Relaxed structures from a DFT study of the gas-phase oxidative addition Rh(acac)(CO) + NH3 → RhH(acac)(NH2)(CO); acac: acetylacetonate

They can include metastable forms and fragments. Learned potentials proposed many of the starting structures.

A free molecule (6 C, 10 H, 1 N, 3 O and 1 Rh atoms, singlet), relaxed in ωB97X-D3(BJ):
21
pbc="F F F"
Rh 0.207 1.122 -1.388
C 1.332 0.112 2.646
H 1.039 -0.682 3.344
H 2.415 0.052 2.453
H 1.136 1.094 3.104
C 0.595 0.031 1.331
O 0.913 0.945 0.497
C -0.349 -0.987 1.133
H -0.496 -1.689 1.953
C -1.163 -1.154 -0.009
C -2.188 -2.265 -0.02
H -3.188 -1.826 -0.154
H -1.999 -2.917 -0.887
H -2.173 -2.864 0.9
O -1.135 -0.444 -1.057
C -0.344 1.339 -3.147
O -0.65 1.458 -4.236
H 1.179 0.116 -1.937
N 1.234 2.772 -1.458
H 1.681 3.046 -2.325
H 1.956 2.742 -0.743

The reactants' complex (6 C, 10 H, 1 N, 3 O and 1 Rh atoms, singlet), relaxed in ωB97X-D3(BJ):
21
pbc="F F F"
Rh -0.779 -0.259 1.516
C 1.406 2.895 -0.433
H 1.88 2.984 -1.419
H 2.162 3.051 0.352
H 0.648 3.685 -0.318
C 0.749 1.549 -0.222
O 0.191 1.409 0.906
C 0.808 0.592 -1.261
H 1.333 0.884 -2.17
C 0.256 -0.695 -1.229
C 0.408 -1.597 -2.433
H -0.591 -1.881 -2.799
H 0.972 -1.124 -3.247
H 0.92 -2.523 -2.126
O -0.39 -1.207 -0.255
C -1.175 0.5 3.125
O -1.433 0.966 4.145
N -1.729 -2.066 1.942
H -1.585 -2.616 1.097
H -2.728 -1.979 2.103
H -1.325 -2.569 2.726
